Relaxed structures from a DFT study of Li on C's site in SiC (P63mc)

They can include metastable forms and reference structures, such as a clean host or a free molecule. Learned potentials proposed many of the starting structures, and made any amorphous part.

A periodic cell (C91LiSi92, charge +1), relaxed in r2SCAN:
184
Lattice="1.5389 7.9964 10.0772 10.7724 7.9964 0 -9.2335 10.6619 0" pbc="T T T"
Si 3.073 5.333 0.001
Si 10.508 7.844 0.021
Si 1.53 7.994 -0.001
Si -0.002 10.658 0
Si 3.075 10.661 0.003
Si 6.147 10.662 0
Si -4.619 13.324 0
Si 1.534 13.323 0.001
Si 4.615 13.329 0.006
Si 3.065 15.998 -0.001
Li -7.785 11.495 1.324
C 1.566 2.683 1.898
C 0 5.322 1.888
C 3.085 5.334 1.889
C -4.619 7.997 1.888
C -1.541 7.993 1.885
C 1.534 7.995 1.887
C 4.607 7.998 1.886
C 7.65 8.013 1.854
C 9.258 10.616 1.897
C -6.122 10.671 1.9
C -3.071 10.661 1.886
C 0.001 10.662 1.888
C 3.078 10.664 1.89
C 6.154 10.665 1.888
C -4.595 13.336 1.891
C -1.54 13.322 1.885
C 1.541 13.329 1.888
C 4.613 13.339 1.893
C 7.701 13.316 1.886
C -3.077 15.995 1.883
C -0.007 15.951 1.857
C 3.053 16.038 1.9
Si 0.009 17.777 2.281
Si -1.533 4.434 2.528
Si 1.549 4.464 2.528
Si -3.074 7.102 2.519
Si -0.002 7.107 2.517
Si 3.075 7.114 2.519
Si 6.143 7.107 2.515
Si -4.586 9.766 2.531
Si -1.532 9.77 2.519
Si 1.54 9.773 2.518
Si 4.613 9.773 2.519
Si 7.685 9.768 2.518
Si -3.062 12.436 2.525
Si 0.001 12.44 2.518
Si 3.076 12.438 2.521
Si 6.153 12.44 2.519
Si -4.606 15.115 2.523
Si -1.546 15.098 2.514
Si 1.532 15.102 2.52
Si 4.615 15.112 2.53
Si -6.085 12.476 2.576
Si 10.807 9.865 2.68
Si 3.177 17.752 2.683
C 0.054 17.802 4.296
C 1.546 4.448 4.417
C -0.005 7.103 4.41
C 3.078 7.109 4.413
C -4.606 9.775 4.42
C -1.537 9.772 4.411
C 1.538 9.771 4.412
C 4.617 9.771 4.416
C 7.697 9.779 4.407
C -6.142 12.444 4.446
C -3.072 12.442 4.418
C 0.002 12.442 4.41
C 3.077 12.433 4.418
C 6.152 12.438 4.411
C 9.229 12.435 4.416
C -4.607 15.108 4.415
C -1.531 15.112 4.404
C 1.548 15.105 4.409
C 4.614 15.103 4.419
C 7.688 15.1 4.41
C -3.071 17.772 4.407
C 3.117 17.76 4.509
C 1.549 20.473 4.507
Si -0.006 5.33 5.035
Si -1.546 7.993 5.03
Si 1.534 7.994 5.031
Si 4.616 7.997 5.039
Si -3.067 10.665 5.044
Si 0 10.664 5.029
Si 3.075 10.653 5.042
Si 6.153 10.663 5.033
Si -1.53 13.334 5.038
Si 1.54 13.326 5.036
Si 4.614 13.321 5.04
Si 7.686 13.326 5.039
Si -6.145 15.997 5.035
Si -3.066 15.998 5.035
Si 0.015 16.014 4.994
Si 6.154 15.988 5.042
Si -1.515 18.659 4.993
Si 1.549 18.663 5.047
Si 9.212 10.676 5.07
Si -4.597 13.339 5.058
Si 3.083 15.969 5.075
Si 4.651 18.663 5.085
Si 3.101 21.348 5.082
C 1.521 7.984 6.922
C 3.069 10.646 6.943
C -3.077 10.665 6.93
C -0.003 10.664 6.913
C 6.151 10.658 6.922
C -4.611 13.332 6.94
C -1.537 13.329 6.927
C 1.537 13.326 6.924
C 4.61 13.319 6.928
C 7.685 13.322 6.926
C 10.76 13.316 6.917
C -6.152 15.99 6.918
C -3.075 15.992 6.924
C 0.001 16.006 6.899
C 3.073 15.982 6.947
C 6.146 15.989 6.925
C 9.216 15.987 6.912
C -4.63 18.656 6.939
C -1.533 18.654 6.899
C 1.538 18.659 6.932
C -0.016 21.321 6.941
C 4.628 18.662 6.954
C 3.088 21.329 6.951
Si -0.024 8.886 7.525
Si 1.528 11.55 7.547
Si 0.001 14.223 7.546
Si 9.223 14.211 7.547
Si -7.704 16.861 7.529
Si -4.616 16.873 7.548
Si -1.536 16.884 7.543
Si 7.68 16.881 7.55
Si -3.078 19.543 7.54
Si 3.043 8.862 7.574
Si -1.536 11.55 7.558
Si 4.613 11.543 7.552
Si 7.683 11.549 7.563
Si -3.071 14.219 7.562
Si 3.073 14.207 7.566
Si 6.147 14.212 7.556
Si 1.535 16.881 7.559
Si 4.612 16.877 7.567
Si -0.005 19.541 7.557
Si 3.081 19.546 7.568
Si 6.163 19.552 7.573
Si 1.53 22.202 7.558
Si 4.624 22.218 7.573
C 1.52 11.553 9.446
C -0.004 14.219 9.446
C 9.221 14.208 9.443
C -4.62 16.862 9.447
C -1.544 16.878 9.444
C 7.655 16.886 9.437
C 10.693 16.892 9.402
C -3.079 19.543 9.445
C 1.521 22.179 9.442
C 3.05 24.804 9.405
C 3.006 8.841 9.507
C -1.538 11.546 9.459
C 4.613 11.544 9.451
C -3.077 14.211 9.457
C 3.071 14.208 9.458
C 6.146 14.213 9.451
C 1.532 16.879 9.452
C 4.604 16.881 9.457
C -0.009 19.536 9.45
C 3.075 19.544 9.457
C 6.154 19.552 9.461
C -1.55 22.208 9.455
C 4.616 22.217 9.467
Si 3.059 10.699 10.04
Si 9.173 15.997 10.048
Si -4.59 18.621 10.039
Si -0.005 10.646 10.072
Si -1.539 13.323 10.074
Si 1.53 13.332 10.075
Si 7.683 13.325 10.074
Si -3.074 15.982 10.074
Si -0.004 15.993 10.074
Si 6.135 15.992 10.076
Si -1.536 18.648 10.074
Si -0.012 21.308 10.074
Si 1.514 23.938 10.051

A periodic cell (C91LiSi92, charge +3), relaxed in r2SCAN:
184
Lattice="1.5389 7.9964 10.0772 10.7724 7.9964 0 -9.2335 10.6619 0" pbc="T T T"
Si 3.08 5.34 -0.001
Si -1.538 7.996 0.003
Si 1.537 7.997 0.003
Si 4.612 7.994 0.001
Si -3.068 10.656 0.001
Si 0.001 10.659 0.005
Si 3.075 10.659 0.004
Si 6.152 10.66 0.001
Si -4.615 13.327 0
Si -1.541 13.324 0.001
Si 1.538 13.323 0.003
Si 4.618 13.319 0
Li -7.855 11.458 1.295
C 1.529 2.648 1.886
C -0.003 5.328 1.89
C 3.082 5.323 1.888
C -4.619 7.995 1.889
C -1.541 7.994 1.891
C 1.541 7.993 1.892
C 4.623 7.994 1.89
C 7.715 8.011 1.878
C -6.174 10.659 1.888
C -3.081 10.669 1.89
C -0.003 10.66 1.892
C 3.074 10.657 1.892
C 6.148 10.659 1.89
C 9.206 10.668 1.883
C -4.61 13.33 1.889
C -1.532 13.333 1.889
C 1.538 13.322 1.891
C 4.613 13.318 1.888
C 7.685 13.326 1.886
C -3.071 15.996 1.885
C 0.024 16.004 1.879
C 3.072 15.965 1.883
Si -1.553 4.475 2.528
Si 1.538 4.47 2.53
Si -3.075 7.106 2.522
Si 0.001 7.114 2.52
Si 3.078 7.108 2.523
Si 6.15 7.101 2.526
Si -4.591 9.758 2.533
Si -1.537 9.769 2.523
Si 1.536 9.77 2.522
Si 4.609 9.772 2.524
Si 7.671 9.782 2.533
Si -3.067 12.443 2.529
Si 0.001 12.433 2.523
Si 3.075 12.429 2.525
Si 6.151 12.434 2.525
Si -4.609 15.109 2.525
Si -1.546 15.101 2.528
Si 1.537 15.079 2.534
Si 4.64 15.074 2.531
Si 10.71 9.97 2.64
Si -6.107 12.466 2.571
Si 3.22 17.616 2.643
Si -0.082 17.722 2.563
C 1.539 4.44 4.414
C -0.002 7.106 4.415
C 3.079 7.106 4.417
C -4.617 9.774 4.417
C -1.542 9.772 4.415
C 1.535 9.771 4.418
C 4.614 9.772 4.417
C 7.691 9.775 4.419
C -6.153 12.441 4.435
C -3.075 12.439 4.418
C 0.001 12.439 4.415
C 3.076 12.436 4.418
C 6.153 12.435 4.417
C 9.228 12.438 4.415
C -4.612 15.103 4.415
C -1.532 15.107 4.415
C 1.541 15.101 4.42
C 4.616 15.1 4.418
C 7.69 15.102 4.413
C -3.071 17.77 4.414
C 0.01 17.775 4.413
C 3.084 17.761 4.455
C 1.533 20.445 4.453
Si -0.006 5.331 5.034
Si -1.546 7.995 5.03
Si 1.537 7.995 5.025
Si 4.619 7.997 5.031
Si -3.073 10.664 5.044
Si -0.004 10.664 5.029
Si 3.075 10.661 5.031
Si 6.147 10.663 5.042
Si -1.535 13.326 5.041
Si 1.538 13.319 5.042
Si 4.615 13.32 5.042
Si 7.685 13.329 5.041
Si -6.147 15.992 5.031
Si -3.073 15.992 5.038
Si 0.006 15.979 5.049
Si 6.156 15.989 5.046
Si -1.548 18.668 5.047
Si 9.204 10.676 5.068
Si -4.602 13.332 5.053
Si 3.079 15.961 5.07
Si 1.537 18.657 5.06
Si 4.639 18.665 5.068
Si 3.094 21.337 5.065
C 1.535 7.995 6.938
C -3.079 10.66 6.93
C -0.004 10.671 6.92
C 3.076 10.666 6.929
C 6.155 10.66 6.93
C -4.615 13.325 6.934
C -1.539 13.329 6.927
C 1.538 13.329 6.928
C 4.617 13.327 6.928
C 7.693 13.326 6.927
C 10.765 13.321 6.92
C -6.15 15.985 6.92
C -3.075 15.99 6.923
C 0.002 15.995 6.929
C 3.078 15.989 6.941
C 6.153 15.991 6.929
C 9.223 15.989 6.92
C -4.612 18.654 6.927
C -1.534 18.654 6.928
C 1.54 18.658 6.931
C 4.616 18.656 6.939
C -0.004 21.323 6.94
C 3.077 21.324 6.938
Si -0.03 8.9 7.505
Si 3.093 8.893 7.507
Si 1.532 11.558 7.546
Si -7.696 16.85 7.506
Si -4.61 16.871 7.544
Si -3.069 19.548 7.55
Si -1.546 11.555 7.556
Si 4.622 11.556 7.551
Si 7.689 11.553 7.564
Si -3.076 14.214 7.56
Si -0.002 14.215 7.56
Si 3.079 14.211 7.565
Si 6.155 14.215 7.56
Si 9.226 14.214 7.553
Si -1.539 16.877 7.562
Si 1.538 16.878 7.569
Si 4.619 16.877 7.569
Si 7.686 16.881 7.558
Si -0.001 19.546 7.567
Si 3.079 19.546 7.57
Si 6.159 19.545 7.566
Si 1.535 22.209 7.563
Si 4.622 22.205 7.562
C 3.082 8.886 9.447
C 1.527 11.562 9.445
C 4.622 11.554 9.45
C -4.612 16.864 9.444
C 10.74 16.897 9.434
C -3.07 19.547 9.449
C 3.075 24.841 9.433
C -1.541 11.549 9.454
C -3.079 14.21 9.454
C -0.003 14.218 9.453
C 3.078 14.214 9.457
C 6.156 14.215 9.454
C 9.233 14.216 9.45
C -1.539 16.88 9.456
C 1.537 16.88 9.458
C 4.615 16.879 9.459
C 7.691 16.879 9.454
C 0 19.546 9.457
C 3.076 19.546 9.458
C 6.154 19.542 9.457
C -1.542 22.209 9.456
C 1.537 22.211 9.456
C 4.617 22.21 9.455
Si 1.489 7.968 9.689
Si 3.072 10.73 10.028
Si -4.56 18.617 10.029
Si -0.005 10.682 10.066
Si -1.54 13.328 10.075
Si 1.534 13.344 10.076
Si 7.689 13.324 10.073
Si -3.065 15.978 10.075
Si 9.213 15.984 10.066
Si 1.52 23.977 10.067
Si 4.632 23.974 10.067

A periodic cell (C91LiSi92, atomic moments summing to 0.5 μB), relaxed in r2SCAN:
184
Lattice="1.5389 7.9964 10.0772 10.7724 7.9964 0 -9.2335 10.6619 0" pbc="T T T"
Si -0.01 5.334 0
Si 3.074 5.327 0.004
Si 10.502 7.84 0.022
Si 1.533 7.992 0.002
Si 4.605 7.992 0.002
Si 3.076 10.656 0.003
Si -4.625 13.319 0.003
Si 1.538 13.316 0
Si 4.619 13.324 0.005
Si 3.07 15.983 0.001
Li -7.869 11.449 1.36
C 1.538 2.67 1.905
C 0 5.332 1.888
C 3.086 5.33 1.89
C -4.617 8.001 1.887
C -1.538 7.996 1.885
C 1.543 7.994 1.889
C 4.628 7.994 1.889
C 7.708 8.02 1.858
C -6.152 10.659 1.907
C -3.076 10.664 1.887
C 0 10.658 1.886
C 3.079 10.655 1.891
C 6.15 10.662 1.886
C 9.204 10.697 1.889
C -4.605 13.334 1.891
C -1.532 13.334 1.886
C 1.545 13.314 1.887
C 4.625 13.313 1.892
C 7.688 13.34 1.884
C 3.097 15.949 1.893
C -3.061 16 1.881
C 0.033 15.989 1.859
Si 0.172 17.865 2.261
Si 1.542 4.449 2.526
Si -1.55 4.462 2.521
Si -3.079 7.113 2.516
Si 0.003 7.109 2.517
Si 3.088 7.109 2.519
Si 6.188 7.115 2.512
Si -4.611 9.773 2.528
Si -1.537 9.772 2.515
Si 1.54 9.771 2.518
Si 4.618 9.769 2.521
Si 7.689 9.78 2.511
Si -3.064 12.443 2.52
Si 0.004 12.437 2.514
Si 3.082 12.429 2.523
Si 6.159 12.434 2.52
Si -4.599 15.116 2.518
Si -1.513 15.125 2.51
Si 1.548 15.091 2.512
Si 4.631 15.084 2.525
Si -6.114 12.462 2.567
Si 10.703 9.847 2.651
Si 3.106 17.672 2.655
C 0.066 17.806 4.305
C 1.548 4.452 4.415
C 0.002 7.108 4.409
C 3.088 7.111 4.413
C -4.604 9.775 4.419
C -1.535 9.774 4.408
C 1.54 9.771 4.412
C 4.618 9.771 4.418
C 7.7 9.782 4.406
C -6.148 12.443 4.44
C -3.069 12.445 4.413
C 0.004 12.442 4.406
C 3.08 12.429 4.421
C 6.157 12.432 4.415
C 9.228 12.446 4.413
C -4.603 15.108 4.41
C -1.522 15.118 4.402
C 1.556 15.101 4.408
C 4.625 15.092 4.42
C 7.693 15.105 4.409
C -3.06 17.774 4.407
C 3.121 17.747 4.507
C 1.542 20.48 4.503
Si -0.003 5.331 5.032
Si -1.541 7.994 5.028
Si 1.542 7.995 5.032
Si 4.628 7.997 5.041
Si -3.067 10.667 5.038
Si 0.002 10.666 5.027
Si 3.077 10.652 5.046
Si 6.158 10.656 5.038
Si -4.602 13.335 5.047
Si -1.528 13.34 5.031
Si 1.542 13.326 5.034
Si 4.619 13.316 5.042
Si 7.69 13.329 5.038
Si -6.142 15.996 5.031
Si -3.061 15.999 5.03
Si 0.027 16.025 4.987
Si 6.157 15.99 5.039
Si -1.498 18.66 4.988
Si 1.556 18.667 5.038
Si 9.22 10.681 5.067
Si 3.093 15.969 5.071
Si 4.644 18.656 5.072
Si 3.09 21.347 5.069
C 1.523 7.984 6.92
C 3.068 10.644 6.946
C -3.077 10.664 6.925
C -0.004 10.667 6.909
C 6.151 10.656 6.928
C -4.61 13.329 6.932
C -1.536 13.333 6.92
C 1.539 13.326 6.924
C 4.614 13.316 6.932
C 7.687 13.323 6.926
C 10.762 13.316 6.913
C -6.147 15.986 6.912
C -3.074 15.995 6.92
C 0.008 16.005 6.897
C 3.08 15.977 6.948
C 6.149 15.988 6.925
C 9.219 15.986 6.909
C -4.629 18.657 6.94
C -1.53 18.654 6.899
C 1.541 18.658 6.932
C 4.626 18.661 6.949
C -0.014 21.325 6.943
C 3.087 21.326 6.946
Si -0.023 8.889 7.525
Si 0.002 14.226 7.543
Si 9.228 14.211 7.549
Si -7.698 16.857 7.528
Si -1.531 16.883 7.54
Si -3.075 19.539 7.545
Si 3.043 8.861 7.584
Si 1.528 11.549 7.551
Si 4.61 11.539 7.559
Si 7.685 11.549 7.566
Si -1.539 11.554 7.553
Si -3.073 14.22 7.556
Si 3.076 14.204 7.568
Si 6.151 14.211 7.56
Si -4.616 16.874 7.551
Si 1.539 16.88 7.557
Si 4.616 16.877 7.568
Si 7.685 16.881 7.551
Si -0.002 19.542 7.555
Si 3.079 19.544 7.566
Si 6.162 19.55 7.568
Si 1.534 22.203 7.559
Si 4.624 22.213 7.567
C -1.546 11.554 9.45
C 1.519 11.553 9.448
C -0.003 14.221 9.443
C 9.229 14.211 9.444
C -4.621 16.865 9.448
C -1.542 16.879 9.441
C 7.662 16.883 9.44
C 10.694 16.903 9.389
C -3.088 19.54 9.448
C 1.527 22.181 9.445
C 3.061 24.797 9.392
C 3 8.839 9.515
C 4.606 11.538 9.456
C -3.078 14.216 9.451
C 3.074 14.207 9.46
C 6.149 14.209 9.454
C 1.535 16.876 9.452
C 4.608 16.875 9.459
C -0.01 19.536 9.451
C 3.076 19.537 9.457
C 6.153 19.547 9.458
C -1.551 22.205 9.459
C 4.619 22.205 9.46
Si -0.015 10.657 10.075
Si 3.05 10.685 10.06
Si -1.541 13.33 10.073
Si 7.693 13.324 10.073
Si -3.076 15.988 10.075
Si -0.004 15.993 10.073
Si 9.193 16.001 10.057
Si -4.607 18.624 10.059
Si -1.543 18.65 10.076
Si 1.534 18.652 10.076
Si 7.688 18.657 10.075
Si -0.008 21.31 10.076
Si 1.529 23.947 10.058

A periodic cell (C91LiSi92, charge +2, atomic moments summing to 0.5 μB), relaxed in r2SCAN:
184
Lattice="1.5389 7.9964 10.0772 10.7724 7.9964 0 -9.2335 10.6619 0" pbc="T T T"
Si 3.077 5.333 0
Si -1.541 7.996 0
Si 1.534 7.994 0.004
Si 4.607 7.993 0
Si -3.074 10.655 0
Si -0.002 10.658 0.003
Si 3.075 10.658 0.005
Si 6.152 10.661 0
Si -4.619 13.323 0.001
Si -1.545 13.319 0
Si 1.537 13.322 0.003
Si 4.618 13.324 0.003
Li -7.829 11.471 1.327
C 1.544 2.663 1.893
C 0 5.326 1.889
C 3.084 5.327 1.889
C -4.618 7.996 1.89
C -1.541 7.994 1.888
C 1.54 7.993 1.892
C 4.621 7.995 1.889
C 7.696 8.014 1.866
C 9.23 10.647 1.889
C -6.153 10.664 1.896
C -3.076 10.666 1.889
C 0 10.661 1.89
C 3.078 10.658 1.892
C 6.153 10.662 1.889
C -4.603 13.334 1.89
C -1.532 13.331 1.888
C 1.542 13.326 1.891
C 4.612 13.326 1.891
C 7.691 13.322 1.886
C -3.071 15.997 1.884
C 0.016 15.987 1.868
C 3.065 15.997 1.892
Si -1.544 4.459 2.525
Si 1.544 4.467 2.529
Si -3.075 7.104 2.521
Si -0.001 7.111 2.519
Si 3.08 7.11 2.522
Si 6.154 7.105 2.521
Si -4.59 9.763 2.533
Si -1.535 9.77 2.521
Si 1.538 9.771 2.521
Si 4.615 9.772 2.524
Si 7.681 9.778 2.527
Si -3.064 12.442 2.526
Si 0.003 12.436 2.521
Si 3.077 12.431 2.526
Si 6.152 12.437 2.524
Si -4.605 15.113 2.524
Si -1.542 15.104 2.521
Si 1.538 15.09 2.529
Si 4.63 15.09 2.531
Si -0.031 17.752 2.455
Si -6.098 12.471 2.574
Si 10.749 9.933 2.665
Si 3.208 17.668 2.668
C 1.545 4.445 4.415
C -0.001 7.106 4.411
C 3.083 7.108 4.415
C -4.611 9.776 4.419
C -1.538 9.773 4.412
C 1.538 9.771 4.415
C 4.616 9.771 4.418
C 7.695 9.778 4.415
C -6.148 12.443 4.441
C -3.072 12.442 4.418
C 0.002 12.439 4.413
C 3.077 12.433 4.42
C 6.154 12.434 4.416
C 9.23 12.439 4.413
C -4.61 15.105 4.414
C -1.53 15.112 4.41
C 1.547 15.102 4.417
C 4.618 15.1 4.42
C 7.691 15.103 4.411
C -3.069 17.772 4.411
C 0.032 17.788 4.36
C 3.102 17.759 4.485
C 1.54 20.461 4.483
Si -0.004 5.332 5.034
Si -1.543 7.995 5.03
Si 1.538 7.994 5.029
Si 4.62 7.997 5.038
Si -3.068 10.666 5.044
Si 0 10.663 5.031
Si 3.075 10.656 5.04
Si 6.15 10.661 5.041
Si -1.531 13.331 5.039
Si 1.539 13.321 5.04
Si 4.616 13.319 5.042
Si 7.687 13.329 5.038
Si -6.146 15.996 5.035
Si -3.07 15.995 5.036
Si 0.012 15.996 5.024
Si 6.157 15.99 5.044
Si -1.531 18.665 5.024
Si 9.209 10.679 5.071
Si -4.599 13.335 5.055
Si 3.084 15.963 5.075
Si 1.544 18.661 5.054
Si 4.646 18.666 5.077
Si 3.099 21.344 5.074
C 1.529 7.99 6.923
C -3.078 10.663 6.93
C -0.004 10.667 6.917
C 3.072 10.656 6.937
C 6.154 10.659 6.929
C -4.613 13.328 6.937
C -1.538 13.33 6.926
C 1.538 13.328 6.927
C 4.615 13.323 6.929
C 7.69 13.324 6.925
C 10.763 13.319 6.916
C -6.151 15.987 6.92
C -3.075 15.991 6.923
C 0.003 16 6.914
C 3.077 15.985 6.946
C 6.15 15.99 6.927
C 9.221 15.988 6.915
C -4.62 18.655 6.934
C -1.532 18.653 6.915
C 1.538 18.657 6.931
C 4.621 18.659 6.947
C -0.009 21.324 6.942
C 3.082 21.325 6.945
Si -0.023 8.89 7.517
Si 3.065 8.875 7.543
Si 1.53 11.553 7.548
Si 9.226 14.213 7.548
Si -7.7 16.86 7.518
Si -4.614 16.872 7.547
Si -3.073 19.544 7.546
Si 4.617 11.548 7.553
Si -1.541 11.553 7.557
Si 7.687 11.552 7.565
Si -3.074 14.216 7.561
Si -0.001 14.219 7.553
Si 3.077 14.207 7.568
Si 6.153 14.213 7.559
Si -1.538 16.879 7.554
Si 1.537 16.878 7.566
Si 4.618 16.877 7.57
Si 7.686 16.881 7.553
Si -0.003 19.544 7.563
Si 3.078 19.545 7.57
Si 6.161 19.548 7.571
Si 1.534 22.209 7.561
Si 4.622 22.212 7.568
C 1.524 11.556 9.447
C -0.002 14.218 9.449
C 9.228 14.213 9.446
C -4.617 16.864 9.446
C 7.676 16.882 9.447
C 10.717 16.896 9.411
C -3.077 19.544 9.447
C 3.063 24.821 9.412
C 3.04 8.86 9.476
C -1.539 11.549 9.456
C 4.616 11.546 9.451
C -3.078 14.212 9.455
C 3.076 14.21 9.459
C 6.151 14.212 9.454
C -1.541 16.879 9.451
C 1.536 16.879 9.456
C 4.611 16.877 9.46
C -0.005 19.541 9.455
C 3.075 19.543 9.459
C 6.154 19.546 9.461
C -1.547 22.207 9.457
C 1.531 22.196 9.451
C 4.617 22.213 9.463
Si 12.171 15.911 9.931
Si 3.064 10.708 10.034
Si -4.58 18.621 10.035
Si -0.005 10.663 10.067
Si -1.539 13.327 10.074
Si 1.532 13.337 10.076
Si 7.689 13.324 10.072
Si -3.071 15.982 10.075
Si 9.2 15.992 10.054
Si 1.521 23.962 10.056
Si 4.616 23.984 10.07

A periodic cell (C91LiSi92, atomic moments summing to 0.5 μB), relaxed in r2SCAN:
184
Lattice="1.5389 7.9964 10.0772 10.7724 7.9964 0 -9.2335 10.6619 0" pbc="T T T"
Si -0.008 5.335 -0.001
Si 3.075 5.327 0.003
Si 1.536 7.994 0.001
Si 4.61 7.995 0.001
Si -3.08 10.656 -0.001
Si -0.002 10.66 0.002
Si 3.078 10.659 0.003
Si -4.624 13.321 0.004
Si -1.547 13.319 0.001
Si 1.536 13.322 0.002
Si 4.619 13.323 0.005
Si 3.07 15.984 0
Li -7.931 11.418 1.365
C 1.525 2.659 1.905
C 0 5.332 1.888
C 3.084 5.328 1.889
C -4.617 8 1.889
C -1.539 7.999 1.885
C 1.545 7.994 1.888
C 4.635 7.995 1.888
C 7.727 8.027 1.856
C -6.165 10.653 1.907
C -3.079 10.665 1.888
C 0.001 10.662 1.89
C 3.081 10.656 1.89
C 6.152 10.665 1.887
C 9.203 10.701 1.89
C -4.612 13.328 1.893
C -1.531 13.341 1.888
C 1.545 13.317 1.889
C 4.625 13.314 1.891
C 7.688 13.343 1.884
C 3.099 15.948 1.893
C -3.061 16.003 1.882
C 0.046 16.005 1.859
Si 0.217 17.895 2.273
Si 1.539 4.445 2.525
Si -1.551 4.465 2.519
Si -3.079 7.114 2.516
Si 0.003 7.111 2.515
Si 3.092 7.11 2.517
Si 6.201 7.12 2.51
Si -4.614 9.771 2.529
Si -1.537 9.776 2.516
Si 1.542 9.772 2.517
Si 4.621 9.772 2.519
Si 7.689 9.783 2.511
Si -3.065 12.445 2.522
Si 0.004 12.442 2.516
Si 3.082 12.431 2.52
Si 6.159 12.436 2.518
Si -4.599 15.113 2.518
Si -1.506 15.138 2.509
Si 1.548 15.093 2.513
Si 4.631 15.082 2.525
Si -6.128 12.455 2.565
Si 10.685 9.846 2.67
Si 3.105 17.658 2.67
C 0.069 17.81 4.323
C 1.548 4.449 4.414
C 0 7.109 4.406
C 3.087 7.11 4.41
C -4.606 9.776 4.419
C -1.535 9.777 4.408
C 1.541 9.772 4.411
C 4.62 9.773 4.416
C 7.7 9.786 4.408
C -6.151 12.44 4.442
C -3.069 12.447 4.415
C 0.006 12.445 4.408
C 3.08 12.432 4.418
C 6.157 12.437 4.413
C 9.229 12.446 4.412
C -4.602 15.107 4.409
C -1.519 15.123 4.403
C 1.557 15.104 4.41
C 4.623 15.096 4.419
C 7.692 15.105 4.408
C -3.057 17.778 4.407
C 3.121 17.747 4.516
C 1.539 20.485 4.515
Si -0.003 5.331 5.029
Si -1.543 7.996 5.025
Si 1.541 7.995 5.029
Si 4.627 7.998 5.037
Si -3.068 10.667 5.038
Si 0.003 10.669 5.025
Si 3.079 10.654 5.043
Si 6.158 10.662 5.036
Si -4.604 13.335 5.049
Si -1.526 13.343 5.031
Si 1.544 13.33 5.036
Si 4.619 13.319 5.042
Si 7.691 13.33 5.038
Si -6.141 15.995 5.029
Si -3.06 16.002 5.029
Si 0.029 16.03 4.992
Si 6.157 15.991 5.041
Si -1.495 18.663 4.993
Si 9.217 10.684 5.075
Si 3.092 15.969 5.079
Si 1.557 18.669 5.05
Si 4.643 18.654 5.078
Si 3.088 21.348 5.074
C 1.526 7.986 6.915
C 3.07 10.647 6.942
C -3.074 10.666 6.925
C -0.001 10.672 6.905
C 6.152 10.657 6.927
C -4.609 13.33 6.934
C -1.534 13.335 6.922
C 1.54 13.327 6.925
C 4.613 13.318 6.932
C 7.689 13.325 6.927
C 10.762 13.317 6.908
C -6.143 15.986 6.909
C -3.07 15.995 6.921
C 0.007 16.009 6.903
C 6.151 15.99 6.926
C 9.22 15.989 6.904
C -4.624 18.656 6.936
C -1.528 18.658 6.905
C 1.545 18.663 6.942
C -0.016 21.327 6.949
C 3.088 21.329 6.95
C 3.078 15.98 6.954
C 4.629 18.662 6.953
Si -0.023 8.893 7.515
Si 0.004 14.229 7.544
Si 9.231 14.215 7.547
Si -7.697 16.855 7.517
Si -4.613 16.874 7.549
Si -1.532 16.887 7.546
Si 7.688 16.882 7.549
Si -3.074 19.541 7.546
Si 3.049 8.862 7.574
Si 4.613 11.54 7.558
Si -1.536 11.556 7.553
Si 1.531 11.55 7.551
Si 7.684 11.551 7.569
Si -3.072 14.22 7.557
Si 3.077 14.207 7.569
Si 6.152 14.213 7.558
Si 1.54 16.884 7.562
Si 4.617 16.878 7.569
Si -0.001 19.544 7.562
Si 3.084 19.548 7.57
Si 6.164 19.55 7.569
Si 1.533 22.207 7.56
Si 4.625 22.215 7.568
C 1.52 11.555 9.448
C -0.002 14.222 9.445
C 9.232 14.214 9.442
C -4.62 16.863 9.447
C -1.542 16.88 9.447
C 7.666 16.885 9.438
C 10.694 16.907 9.377
C 1.525 22.185 9.446
C 3.064 24.795 9.378
C 3.003 8.839 9.505
C 4.604 11.537 9.457
C -1.543 11.557 9.451
C -3.079 14.216 9.452
C 3.076 14.208 9.46
C 6.15 14.211 9.453
C 1.537 16.88 9.457
C 4.611 16.877 9.46
C -3.089 19.54 9.45
C -0.008 19.54 9.457
C 3.078 19.543 9.46
C 6.156 19.547 9.458
C -1.551 22.21 9.46
C 4.62 22.206 9.46
Si -0.013 10.658 10.074
Si 3.048 10.68 10.06
Si -1.541 13.333 10.074
Si 7.696 13.33 10.075
Si 12.05 15.84 10.059
Si -3.076 15.987 10.076
Si -0.001 15.995 10.074
Si 9.199 16.005 10.056
Si -4.611 18.623 10.059
Si 7.69 18.658 10.076
Si 1.534 23.953 10.059
